Relaxed structures: R3m InSe(0001) on P21/c LaVO4(010)

7 cells of InSe(0001) on 2 of LaVO4(010), with [10-10] along [100]; the film is strained by −2.7% and −4.7% in the plane and +2.4% along its normal. The learned potential PET-MAD placed the film on the substrate, for up to three pairs of terminations. DFT then relaxed up to 6 Å on each side of the interface, with the rest of the substrate held and the rest of the film rigid, and the same atoms of each slab alone.

The interface (42 In, 20 La, 80 O, 42 Se and 20 V atoms), relaxed in r2SCAN+rVV10:
204
Lattice="6.707 0 0 3.0819 13.5573 0 0 0 56" pbc="T T F"
O 4.454 5.15 6.575
O 9.348 11.929 6.575
O 6.929 6.565 7.139
O 5.116 13.344 7.139
V 5.796 5.399 7.598
V 3.983 12.177 7.598
La 2.387 5.332 7.712
La 7.282 12.11 7.712
O 2.453 2.802 7.804
O 7.347 9.58 7.804
O 6.85 4.057 7.867
O 5.037 10.835 7.867
O 4.662 0.905 8.208
O 2.85 7.684 8.208
V 3.544 2.06 8.861
V 8.439 8.839 8.861
La 6.923 1.865 8.962
O 5.062 6.028 9.036
La 5.111 8.644 8.962
O 3.25 12.807 9.036
O 4.634 3.218 9.432
O 2.821 9.997 9.432
O 2.47 1.496 10.091
O 2.429 5.22 10.103
O 7.365 8.274 10.091
O 7.324 11.998 10.103
O 6.993 3.504 10.824
O 5.18 10.282 10.824
O 6.534 0.804 11.229
La 4.691 4.907 11.211
O 4.721 7.582 11.229
La 2.878 11.685 11.211
V 1.301 4.756 11.319
V 6.195 11.535 11.319
O 6.896 5.952 11.76
O 5.083 12.73 11.76
O 4.477 2.595 12.122
O 2.665 9.374 12.122
V 5.573 1.352 12.529
V 3.76 8.131 12.529
La 2.255 1.513 12.591
O 2.265 4.159 12.599
La 7.15 8.291 12.591
O 7.159 10.938 12.599
O 4.495 0.11 12.956
O 2.682 6.889 12.956
O 6.733 1.734 13.746
O 4.868 5.045 13.709
O 4.921 8.512 13.746
O 3.056 11.824 13.709
O 7.107 6.669 14.499
O 5.294 13.447 14.499
O 2.63 2.619 14.856
La 2.639 5.266 14.864
V 6.029 5.427 14.926
O 7.524 9.398 14.856
La 7.534 12.044 14.864
V 4.216 12.205 14.926
O 7.124 4.183 15.333
O 5.312 10.962 15.333
O 4.677 0.794 15.751
O 2.865 7.573 15.751
La 6.899 1.877 16.22
V 3.582 2.037 16.158
O 5.077 6.009 16.228
La 5.086 8.655 16.22
V 8.476 8.816 16.158
O 3.265 12.787 16.228
O 4.659 3.279 16.584
O 2.847 10.058 16.584
O 2.474 5.123 17.338
O 7.368 11.902 17.338
O 2.421 1.656 17.375
O 7.315 8.434 17.375
O 6.942 3.499 18.128
O 5.13 10.278 18.128
O 6.524 0.77 18.485
La 4.703 4.902 18.493
O 4.712 7.549 18.485
La 2.89 11.681 18.493
V 1.313 4.741 18.555
V 6.207 11.52 18.555
O 6.929 5.989 18.917
O 5.111 12.764 18.917
O 4.416 2.551 19.303
O 2.619 9.334 19.32
V 5.536 1.363 19.754
La 2.197 1.507 19.825
V 3.741 8.139 19.763
La 7.119 8.292 19.842
O 2.264 4.204 19.866
O 7.155 10.986 19.87
O 2.753 6.862 20.244
O 4.546 0.092 20.259
O 6.645 1.836 20.982
O 4.956 4.877 21.011
O 4.866 8.606 20.987
O 3.121 11.659 21.03
O 7.115 6.596 21.637
O 5.281 13.362 21.637
O 2.548 2.612 21.965
O 7.479 9.434 22.012
La 2.715 5.223 22.128
La 7.568 12.03 22.133
V 6.026 5.458 22.241
V 4.188 12.237 22.258
O 7.127 4.306 22.939
O 5.307 11.091 22.948
O 2.665 7.492 23.089
O 4.386 0.73 23.221
O 4.944 6.218 23.294
O 3.102 13.015 23.304
La 6.58 1.985 23.386
V 3.294 2.059 23.405
La 4.849 8.74 23.391
V 8.267 8.781 23.4
O 4.341 3.326 23.802
O 2.628 9.995 23.897
O 6.961 8.418 24.431
O 1.968 1.843 24.459
Se 5.713 5.907 26.644
Se 2.482 0.056 26.71
Se 5.808 2.036 26.726
Se 2.409 4.023 26.673
Se 2.36 7.845 26.738
Se 5.593 9.819 26.747
Se 8.921 11.726 26.66
In 0.243 0.075 28.044
In 3.508 2.065 28.005
In 6.894 4.038 28.034
In 6.781 7.855 28
In 3.517 5.925 28.066
In 3.356 9.843 28.071
In 6.735 11.76 28.084
In 0.237 0.122 30.821
In 3.553 2.063 30.805
In 6.867 4 30.819
In 3.48 5.934 30.829
In 6.79 7.87 30.8
In 3.393 9.812 30.832
In 6.715 11.739 30.838
Se 2.475 0.105 32.17
Se 5.79 2.042 32.17
Se 2.397 3.979 32.17
Se 5.712 5.916 32.17
Se 2.32 7.853 32.17
Se 5.634 9.789 32.17
Se 8.949 11.726 32.17
Se 4.718 0.102 35.325
Se 1.326 2.038 35.325
Se 4.64 3.975 35.325
Se 7.955 5.912 35.325
Se 4.563 7.849 35.325
Se 7.877 9.785 35.325
Se 4.485 11.722 35.325
In 2.481 0.122 36.674
In 5.796 2.059 36.674
In 2.404 3.996 36.674
In 5.718 5.933 36.674
In 2.326 7.869 36.674
In 5.641 9.806 36.674
In 8.956 11.743 36.674
In 2.475 0.126 39.452
In 5.79 2.063 39.452
In 2.397 3.999 39.452
In 5.712 5.936 39.452
In 2.32 7.873 39.452
In 5.634 9.81 39.452
In 8.949 11.747 39.452
Se 4.71 0.105 40.801
Se 1.318 2.042 40.801
Se 4.633 3.979 40.801
Se 7.948 5.916 40.801
Se 4.555 7.853 40.801
Se 7.87 9.789 40.801
Se 4.478 11.726 40.801
Se 0.246 0.102 43.957
Se 3.561 2.038 43.957
Se 6.876 3.975 43.957
Se 3.484 5.912 43.957
Se 6.798 7.849 43.957
Se 3.406 9.785 43.957
Se 6.721 11.722 43.957
In 4.717 0.122 45.305
In 1.325 2.059 45.305
In 4.639 3.996 45.305
In 7.954 5.933 45.305
In 4.562 7.869 45.305
In 7.876 9.806 45.305
In 4.484 11.743 45.305
In 4.709 0.122 48.084
In 1.317 2.059 48.084
In 4.632 3.996 48.084
In 7.947 5.932 48.084
In 4.554 7.869 48.084
In 7.869 9.806 48.084
In 4.477 11.743 48.084
Se 0.238 0.105 49.433
Se 3.553 2.042 49.433
Se 6.867 3.979 49.433
Se 3.475 5.916 49.433
Se 6.79 7.853 49.433
Se 3.397 9.789 49.433
Se 6.712 11.726 49.433

The strained slab of R3m InSe(0001) alone (42 In and 42 Se atoms), relaxed in r2SCAN+rVV10:
84
Lattice="6.707 0 0 3.0819 13.5573 0 0 0 35.84" pbc="T T F"
Se 2.469 0.11 6.553
Se 5.784 2.048 6.553
Se 2.392 3.983 6.553
Se 5.706 5.92 6.552
Se 2.313 7.858 6.554
Se 5.629 9.795 6.552
Se 8.943 11.732 6.552
In 0.233 0.129 7.902
In 3.548 2.064 7.903
In 6.862 4.003 7.902
In 3.469 5.939 7.902
In 6.784 7.875 7.902
In 3.392 9.811 7.903
In 6.707 11.749 7.902
In 0.235 0.134 10.678
In 3.55 2.07 10.678
In 6.864 4.007 10.678
In 3.471 5.944 10.677
In 6.786 7.881 10.678
In 3.395 9.818 10.678
In 6.709 11.754 10.678
Se 2.471 0.116 12.024
Se 5.786 2.052 12.024
Se 2.394 3.989 12.024
Se 5.708 5.926 12.024
Se 2.316 7.862 12.024
Se 5.631 9.799 12.024
Se 8.945 11.736 12.024
Se 4.714 0.112 15.18
Se 1.322 2.048 15.18
Se 4.637 3.985 15.18
Se 7.951 5.922 15.18
Se 4.559 7.859 15.18
Se 7.874 9.795 15.18
Se 4.482 11.732 15.18
In 2.478 0.132 16.528
In 5.792 2.069 16.528
In 2.4 4.006 16.528
In 5.715 5.943 16.528
In 2.322 7.879 16.528
In 5.637 9.816 16.528
In 8.952 11.753 16.528
In 2.471 0.136 19.306
In 5.786 2.073 19.306
In 2.394 4.01 19.306
In 5.708 5.946 19.306
In 2.316 7.883 19.306
In 5.631 9.82 19.306
In 8.946 11.757 19.306
Se 4.707 0.116 20.656
Se 1.315 2.052 20.656
Se 4.629 3.989 20.656
Se 7.944 5.926 20.656
Se 4.552 7.862 20.656
Se 7.866 9.799 20.656
Se 4.474 11.736 20.656
Se 0.243 0.112 23.811
Se 3.558 2.048 23.811
Se 6.872 3.985 23.811
Se 3.48 5.922 23.811
Se 6.795 7.859 23.811
Se 3.402 9.795 23.811
Se 6.717 11.732 23.811
In 4.713 0.132 25.159
In 1.321 2.069 25.159
In 4.636 4.006 25.159
In 7.95 5.943 25.159
In 4.558 7.879 25.159
In 7.873 9.816 25.159
In 4.481 11.753 25.159
In 4.706 0.132 27.938
In 1.313 2.069 27.938
In 4.628 4.006 27.938
In 7.943 5.942 27.938
In 4.551 7.879 27.938
In 7.865 9.816 27.938
In 4.473 11.753 27.938
Se 0.234 0.116 29.288
Se 3.549 2.052 29.288
Se 6.864 3.989 29.288
Se 3.471 5.926 29.288
Se 6.786 7.863 29.288
Se 3.394 9.799 29.288
Se 6.709 11.736 29.288
